Relaxed structures: amorphous In66Al21Si13 oxide

A learned potential made each cell by melting and quenching, and DFT then relaxed it at 0 K.

A cell of the glass, with its volume free (Al8In26O61Si5), relaxed in r2SCAN+rVV10:
100
Lattice="10.9469 0 0 0 10.9469 0 0 0 10.9469" pbc="T T T"
Al 2.319 1.098 0.15
Si 4.782 3.338 0.445
O 8.796 2.864 0.599
In 10.686 3.828 0.563
O 4.092 4.785 0.714
O 3.592 2.243 0.769
In 5.696 10.519 0.76
O 8.854 8.167 0.914
O 6.924 5.834 1.039
O 5.997 8.508 1.026
O 0.952 2.002 1.062
In 9.875 10.04 1.146
O 1.291 5.205 1.192
In 4.949 6.745 1.305
O 5.804 3.036 1.712
In 10.329 6.765 1.736
O 0.347 8.615 1.659
O 2.932 8.447 1.836
In 7.665 4.066 1.88
O 7.922 10.634 1.905
O 9.699 4.875 2.291
In 7.462 8.591 2.452
O 5.202 0.185 2.617
Si 0.756 1.45 2.607
O 10.401 0.466 2.666
Si 1.587 8.482 2.745
In 4.232 2.001 2.829
O 2.252 0.837 2.924
In 2.409 5.339 3.052
O 4.292 6.371 3.276
O 1.184 7.017 3.411
In 8.42 0.967 3.455
O 8.226 2.987 3.594
O 8.82 7.544 3.565
O 0.426 2.598 3.693
O 3.265 3.569 3.659
O 1.451 9.565 3.888
O 6.243 8.985 4.048
Al 5.511 10.572 4.311
In 9.901 4.091 4.351
Al 2.624 10.731 4.42
O 4.213 0.952 4.73
O 1.043 4.833 4.824
In 5.007 7.533 4.837
O 6.972 0.563 4.933
O 3.849 9.511 5.001
Si 8.437 7.041 5.066
In 1.962 3.012 5.179
O 9.6 5.948 5.346
O 6.908 6.43 5.283
O 1.817 0.747 5.702
O 10.067 0.628 5.76
In 0.687 6.572 5.89
O 9.405 3.352 6.228
O 8.495 8.133 6.275
In 4.816 1.919 6.413
O 2.972 6.501 6.4
O 0.837 8.538 6.457
Si 0.471 1 6.597
In 8.208 1.656 6.568
O 3.451 3.46 6.578
O 6.51 2.897 6.657
O 5.248 8.362 6.899
In 2.99 8.618 6.858
In 9.871 9.48 6.977
O 0.856 2.538 7.087
Al 3.583 5.084 7.322
In 6.678 6.874 7.434
O 8.229 10.762 7.597
O 4.846 0.398 7.817
O 5.218 5.388 7.798
O 10.885 6.036 7.85
O 0.347 0.095 7.924
In 9.703 4.323 8.05
In 6.455 9.925 8.209
In 6.545 3.908 8.471
O 8.339 2.701 8.589
Al 1.625 3.041 8.634
O 7.919 5.514 8.606
O 2.814 9.626 8.604
O 2.587 4.539 8.715
Al 3.556 0.217 8.965
O 7.062 8.132 9.042
O 10.347 8.766 9.004
O 2.468 1.621 9.311
Al 10.84 7.077 9.272
O 0.172 3.495 9.507
Al 0.124 10.324 9.487
O 6.651 0.135 10.024
O 5.512 3.072 10.004
O 1.426 7.326 9.999
In 8.218 1.433 10.169
O 9.779 0.157 10.36
In 7.911 6.895 10.437
O 4.033 7.193 10.45
In 2.566 5.678 10.458
O 9.934 6.123 10.531
In 2.727 8.826 10.688
O 3.814 10.815 10.72
O 1.311 10.51 10.788

A cell of the glass, with its volume free (Al8In26O61Si5), relaxed in r2SCAN+rVV10:
100
Lattice="10.8214 0 0 0 10.8214 0 0 0 10.8214" pbc="T T T"
O 2.772 5.269 0.003
In 6.702 0.2 0.328
In 4.426 8.371 0.31
O 1.401 0.568 0.449
O 3.412 2.547 0.368
Si 9.759 6.77 0.536
O 0.483 6.439 0.554
Al 2.166 3.773 0.654
In 0.745 9.415 0.947
In 10.316 1.753 1.004
O 9.542 8.324 1.04
O 6.049 2.007 1.226
Al 7.795 4.42 1.173
In 3.417 0.609 1.486
O 8.79 5.868 1.488
Al 1.977 6.195 1.483
O 8.824 3.095 1.65
O 3.593 6.955 1.817
O 7.305 10.026 2.039
O 4.443 9.513 2.146
O 1.987 4.485 2.268
Al 8.917 9.382 2.321
O 10.194 10.586 2.333
O 6.541 4.684 2.385
O 6.359 7.537 2.512
O 1.935 10.247 2.759
O 1.249 7.164 2.907
Al 5.984 9.199 2.918
O 0.262 2.074 2.995
In 5.791 2.813 3.115
In 4.975 6.045 3.114
O 3.995 1.674 3.291
In 7.952 6.461 3.369
In 2.88 8.46 3.383
Al 0.732 0.459 3.684
In 9.354 3.082 3.689
O 8.795 8.364 3.738
In 2.355 3.326 3.998
O 7.441 2.149 4.109
O 4.41 4.271 4.093
O 9.428 5.144 4.145
O 5.626 9.981 4.43
O 4.285 7.471 4.484
In 0.531 6.203 4.617
O 1.815 1.452 4.87
O 6.787 5.908 5.024
O 0.232 10.058 5.017
In 3.823 0.914 5.272
O 1.224 4.411 5.366
O 1.704 7.828 5.525
O 2.982 9.875 5.562
O 9.565 2.76 5.747
In 9.278 8.872 5.682
O 7.873 10.399 5.683
Si 1.452 9.391 5.919
Si 6.318 9.987 5.874
O 9.935 6.93 6.009
In 7.737 1.771 6.131
In 5.346 4.685 6.062
In 8.453 5.13 6.158
O 4.025 2.845 6.27
In 3.923 7.934 6.458
O 5.553 0.445 6.612
O 6.988 3.606 6.697
O 6.02 8.659 6.759
In 0.286 3.27 7.024
O 4.096 5.982 7.04
O 0.997 9.517 7.448
Si 3.567 2.913 7.82
O 9.879 4.903 7.776
O 9.026 8.648 7.808
O 8.413 0.886 7.901
O 7.445 5.952 7.932
O 0.279 1.401 8.134
O 2.088 3.525 8.122
In 10.444 6.95 8.129
O 3.515 9.077 8.24
O 3.504 1.381 8.414
O 1.663 7.029 8.482
In 10.024 10.438 8.464
In 6.907 7.797 8.591
In 4.928 10.61 8.63
O 4.553 3.888 8.69
In 3.44 5.876 8.999
Al 1.872 8.731 9
Al 8.323 4.906 9.097
Si 8.149 1.755 9.246
O 8.774 3.199 9.241
O 6.507 1.64 9.425
O 6.634 9.61 9.516
In 1.706 1.706 9.556
O 5.114 7.102 9.679
O 0.237 9.215 9.739
O 9.172 6.426 9.858
In 5.407 3.18 10.444
O 7.041 4.588 10.434
O 8.84 0.821 10.459
O 4.579 10.641 10.719
O 0.704 3.12 10.789
O 2.421 8.62 10.753

A cell of the glass, with its volume free (Al9In25O61Si5), relaxed in r2SCAN+rVV10:
100
Lattice="10.7753 0 0 0 10.7753 0 0 0 10.7753" pbc="T T T"
O 2.444 7.411 0.004
O 4.121 4.795 0.162
In 0.344 6.855 0.165
O 9.097 7.352 0.351
In 0.73 0.316 0.591
O 4.02 2.054 0.564
O 6.483 6.674 0.886
O 7.773 9.375 0.862
Si 6.832 10.678 0.964
O 0.964 2.216 1.228
O 6.818 3.515 1.222
O 0.267 4.94 1.222
O 10.491 9.462 1.206
O 5.305 10.128 1.238
O 2.629 10.088 1.607
In 9.118 3.93 1.793
In 5.472 5.129 1.774
O 7.357 0.966 2.017
In 2.749 7.943 1.994
In 7.914 7.437 2.25
O 0.761 7.429 2.37
O 4.127 6.437 2.737
Al 6.554 2.416 2.768
O 8.946 5.631 3.032
In 10.663 9.26 3.221
In 4.31 10.4 3.151
In 1.446 2.254 3.271
In 0.361 5.635 3.311
O 8.268 2.821 3.376
O 5.749 4.005 3.509
O 10.612 0.668 3.629
O 5.399 1.335 3.627
O 3.141 3.332 3.62
O 8.747 8.701 3.676
O 6.591 6.622 3.785
Al 5.042 7.558 3.925
O 3.465 8.589 3.88
O 5.974 9.113 3.913
O 0.011 3.707 3.966
O 2.699 0.658 4.156
Al 9.114 1.45 4.155
In 7.485 4.813 4.531
In 3.683 5.012 4.576
O 1.851 6.004 4.701
Al 7.515 9.429 4.711
O 7.938 0.348 4.95
O 0.832 9.066 5.05
In 4.118 1.974 5.054
O 4.422 6.803 5.497
In 1.173 0.206 5.655
O 1.197 2.25 5.746
O 6.945 3.086 5.672
In 2.318 7.728 5.738
O 9.418 2.132 5.777
Al 10.546 3.513 5.772
O 9.175 4.801 6.119
Al 7.714 1.593 6.303
O 7.702 8.611 6.321
O 3.88 3.572 6.407
O 6.747 5.541 6.603
O 4.971 9.365 6.603
In 5.92 7.482 6.814
O 3.141 0.693 6.924
O 0.851 4.413 6.941
O 6.018 1.216 7.009
O 0.4 7.104 7.024
In 5.759 3.404 7.32
Si 8.166 5.105 7.37
In 2.139 2.705 7.534
In 9.461 8.242 7.523
Si 3.851 10.092 7.502
O 0.048 10.348 7.502
O 2.548 9.03 7.569
Si 1.058 5.797 7.768
O 2.666 6.15 7.78
O 8.362 1.054 7.907
O 7.703 3.882 8.332
O 8.594 6.386 8.278
In 6.717 10.53 8.378
Al 9.998 0.891 8.486
O 0.347 2.222 8.628
Al 1.18 9.505 8.651
O 5.522 7.036 8.826
O 4.613 10.238 8.947
O 8.062 8.986 9.051
O 5.334 3.13 9.322
O 0.567 5.478 9.299
O 2.657 3.379 9.423
O 10.739 8.474 9.416
In 3.703 6.384 9.548
O 1.947 10.664 9.703
In 7.354 7.117 9.881
O 9.789 0.165 10.06
In 7.371 2.699 10.108
O 6.753 0.698 10.283
Si 4.029 3.27 10.305
In 0.558 3.528 10.318
Al 9.301 9.252 10.597
O 9.275 3.19 10.69
In 3.781 0.077 10.752

A cell of the glass, with its volume free (Al8In26O61Si5), relaxed in r2SCAN+rVV10:
100
Lattice="10.9285 0 0 0 10.9285 0 0 0 10.9285" pbc="T T T"
O 9.823 7.282 0.086
In 2.135 8.333 0.076
O 4.883 2.991 0.158
O 8.58 2.08 0.263
O 0.844 9.973 0.344
O 1.313 6.278 0.405
In 5.284 9.015 0.407
In 2.114 0.702 0.47
O 6.728 5.85 0.509
In 6.515 1.755 0.617
O 10.345 4.114 0.61
O 3.574 10.152 1.019
Si 9.81 2.675 1.162
O 0.076 1.555 1.27
O 6.207 10.695 1.39
O 8.818 9.458 1.544
O 2.615 4.69 1.671
In 9.657 5.933 1.651
Si 6.432 6.357 2.012
In 10.499 10.51 1.974
O 2.95 1.807 2.057
In 4.328 3.598 2.109
O 2.339 7.729 2.095
O 6.135 7.968 2.116
Si 1.889 6.114 2.172
In 4.553 0.423 2.617
O 5.87 2.228 2.668
O 9.289 3.005 2.679
O 5.284 5.438 2.747
O 0.39 5.778 2.811
O 7.879 6.093 2.808
In 7.336 9.848 2.963
O 9.039 0.498 3.407
O 0.584 9.724 3.567
In 2.052 1.914 3.946
Si 9.541 1.957 3.929
O 2.51 6.162 3.895
In 2.413 8.78 3.942
O 3.185 0.151 4.201
O 5.958 0.018 4.298
O 3.52 3.378 4.262
O 0.136 1.986 4.463
O 8.034 8.902 4.615
In 4.281 5.437 4.7
O 9.851 6.946 4.652
O 4.3 8.804 4.678
In 7.791 6.766 4.869
In 6.581 1.903 5.038
In 10.276 8.915 5.029
In 0.722 6.045 5.051
O 8.633 2.52 5.166
O 5.78 6.631 5.493
Al 4.395 10.491 5.549
O 5.889 3.825 5.624
O 1.289 8.08 5.736
Al 4.977 8.052 6.155
O 0.486 4.428 6.262
O 4.754 1.164 6.355
In 4.004 3.096 6.371
O 9.666 10.247 6.411
O 8.372 5.43 6.523
In 7.604 9.895 6.538
O 3.13 5.042 6.646
O 2.948 10.118 6.621
O 5.588 9.597 6.714
In 9.804 3.312 6.863
O 7.734 7.857 7.031
O 7.18 0.972 7.101
O 2.133 2.541 7.146
O 3.642 7.666 7.18
Al 2.093 8.648 7.31
In 6.669 4.424 7.529
Al 1.755 4.248 7.598
Si 8.719 6.702 7.555
O 10.252 7.18 7.565
In 2.333 0.67 7.906
Al 10.384 10.691 7.923
O 10.353 1.538 7.981
Al 5.6 1.139 8.088
O 5.215 2.974 8.232
O 1.021 10.004 8.185
O 8.297 3.402 8.26
O 5.746 5.893 8.658
In 3.716 6.378 8.781
O 0.525 4.605 8.869
O 1.784 7.613 8.892
O 4.027 0.961 9.044
In 8.446 1.492 9.019
O 8.365 6.21 9.063
O 9.151 10.349 9.132
O 3.074 4.407 9.192
In 0.015 6.542 9.411
O 6.561 0.909 9.631
Al 3.943 2.793 9.592
Al 6.827 6.564 9.851
O 6.803 8.324 10.073
O 2.203 2.3 10.166
O 4.029 7.627 10.477
In 8.705 8.947 10.512
In 1.497 4.191 10.76

A cell of the glass, with its volume free (Al8In26O61Si5), relaxed in r2SCAN+rVV10:
100
Lattice="10.8252 0 0 0 10.8252 0 0 0 10.8252" pbc="T T T"
O 2.261 3.57 0.063
In 6.976 4.144 0.102
O 10.228 2.563 0.306
O 5.764 5.813 0.404
Si 1.792 5.059 0.629
O 9.657 7.688 0.637
O 2.92 6.218 0.744
Al 8.976 9.401 0.873
O 2.421 10.381 0.88
In 1.39 1.494 1.066
O 7.253 8.909 1.119
O 8.578 0.404 1.227
O 5.487 2.996 1.209
In 2.735 8.305 1.188
In 6.65 1.247 1.523
Al 4.557 5.987 1.717
O 3.191 1.954 2.041
O 8.033 4.622 2.036
O 0.959 4.667 1.952
O 4.653 7.789 1.966
Si 4.261 3.135 2.291
O 3.605 4.59 2.333
In 9.92 3.687 2.383
O 10.046 9.508 2.395
O 5.516 10.713 2.588
O 0.053 1.817 2.677
In 9.854 7.418 2.814
O 1.399 7.599 2.811
O 7.819 2.066 3.147
O 5.698 5.577 3.128
In 6.36 8.772 3.066
In 9.213 0.479 3.219
Si 7.313 5.481 3.226
O 7.805 7.03 3.284
In 3.918 0.667 3.641
O 1.935 0.262 3.735
O 10.18 5.559 3.661
O 4.863 2.755 3.781
In 1.561 5.583 3.79
In 0.961 9.345 4.022
O 7.83 10.037 4.356
O 1.796 3.618 4.639
O 7.397 4.557 4.629
In 0.816 1.819 4.715
Al 7.992 2.853 4.694
O 9.733 3.165 4.722
In 4.97 4.559 4.91
O 5.576 8.334 4.933
O 10.161 8.258 4.926
O 3.287 5.841 4.962
O 10.223 0.218 5.059
O 4.429 0.257 5.576
O 2.05 8.734 5.645
Al 9.241 9.62 5.615
In 9.658 5.136 5.683
In 3.774 7.682 5.799
In 6.446 0.041 5.919
O 7.4 1.964 6.04
O 0.793 5.833 6.111
In 2.164 4.271 6.547
O 8.379 6.598 6.519
In 6.611 7.655 6.648
O 1.714 1.478 6.659
O 4.206 3.531 6.668
O 5.388 5.901 6.685
O 7.846 9.461 6.798
In 0.722 7.766 6.972
O 10.4 9.644 7.254
In 3.772 0.974 7.431
O 4.853 8.658 7.467
O 9.435 4.192 7.555
In 0.228 0.74 7.841
O 5.866 0.721 7.882
Al 5.029 4.622 7.856
O 2.655 7.397 7.891
In 7.315 2.179 8.167
O 1.465 3.608 8.43
In 8.246 5.722 8.406
Si 3.632 8.539 8.535
O 6.561 4.145 8.599
O 10.166 7.249 8.631
In 8.838 8.907 8.552
O 2.83 10.008 8.57
O 9.361 1.668 8.676
O 7.197 7.567 8.912
O 3.781 4.682 9.054
O 3.478 1.966 9.208
Si 2.839 3.409 9.351
In 10.373 3.798 9.399
O 0.815 0.66 9.881
O 4.165 8.353 10.065
Al 1.846 10.099 10.064
O 9.193 10.157 10.076
O 8.767 4.923 10.215
Al 0.029 7.22 10.262
O 1.288 8.443 10.327
O 7.465 2.049 10.431
O 0.684 5.58 10.368
Al 9.131 1.191 10.462
In 6.059 7.792 10.687

A cell of the glass, with its volume free (Al8In26O61Si5), relaxed in r2SCAN+rVV10:
100
Lattice="10.7604 0 0 0 10.7604 0 0 0 10.7604" pbc="T T T"
In 7.538 4.593 0.075
O 5.278 7.826 0.217
In 6.7 9.579 0.193
In 0.109 3.46 0.278
Si 10.085 0.315 0.369
O 5.581 4.536 0.434
In 9.394 7.784 0.567
O 8.671 1.087 0.735
O 2.924 4.383 0.689
O 0.543 1.369 0.758
In 3.569 9.031 0.856
O 8.946 3.568 1.253
O 0.45 5.185 1.337
O 8.075 6.194 1.285
O 2.388 7.371 1.335
O 10.164 9.756 1.272
O 5.214 10.264 1.447
O 3.022 1.645 1.816
O 7.782 8.853 1.94
Al 8.455 2.118 2.322
In 5.036 1.313 2.382
O 6.726 2.474 2.431
O 10.054 7.569 2.629
O 2.618 9.704 2.595
In 2.756 3.669 2.687
In 9.636 5.311 2.734
In 6.83 7.127 2.768
In 1.267 8.04 2.975
Al 9.232 9.536 3.029
In 1.502 0.684 3.08
O 8.684 0.569 3.233
O 0.933 2.703 3.19
O 5.534 5.313 3.349
O 4.803 7.616 3.593
O 4.356 2.885 3.848
O 8.905 3.26 3.784
O 0.159 9.878 3.769
O 2.886 5.494 3.938
O 8.046 5.927 4.017
In 6.719 3.794 4.15
Si 4.43 6.118 4.235
O 5.266 0.219 4.267
In 3.853 9.39 4.312
O 0.027 5.327 4.623
O 8.304 9.14 4.608
In 7.314 0.339 4.807
O 2.115 8.095 4.914
O 2.56 0.284 4.973
In 10.591 2.895 5.01
Al 1.666 5.179 5.27
In 4.032 1.677 5.52
O 6.818 2.178 5.584
O 1.735 3.457 5.78
In 0.821 9.819 5.801
In 8.959 5.821 5.874
O 4.582 6.069 5.853
O 0.107 1.044 5.977
O 7.108 4.569 6.223
O 4.501 8.772 6.25
Al 8.255 8.854 6.342
O 6.891 9.934 6.691
O 9.503 3.885 6.839
Al 7.811 2.983 6.904
O 2.078 5.725 6.865
O 7.749 7.294 6.933
In 2.983 7.523 6.964
O 9.816 9.111 7.045
O 4.258 3.032 7.087
Si 5.38 9.694 7.24
O 4.625 0.367 7.252
O 8.569 1.443 7.432
In 5.408 4.845 7.395
O 10.212 6.375 7.521
O 1.474 8.787 7.534
In 2.317 3.84 7.842
In 10.634 1.395 7.969
Al 10.756 7.992 8.111
Al 9.982 4.777 8.431
O 6.806 3.187 8.503
In 5.217 1.765 8.609
Al 7.697 6.967 8.662
O 5.407 8.9 8.654
O 1.698 2.053 8.781
O 5.988 6.402 8.805
O 3.94 4.625 9.041
O 3.387 7.197 9.127
O 8.513 5.488 9.226
O 9.72 3.065 9.327
O 0.853 4.739 9.293
Si 4.936 7.516 9.422
O 10.009 0.107 9.533
In 8.147 1.58 9.459
O 6.478 0.47 9.691
O 7.996 8.282 9.793
O 0.13 7.602 9.86
O 2.943 10.08 10.015
O 4.278 2.389 10.334
In 2.518 1.169 10.529
Si 4.231 4.032 10.528
In 1.684 6.259 10.548
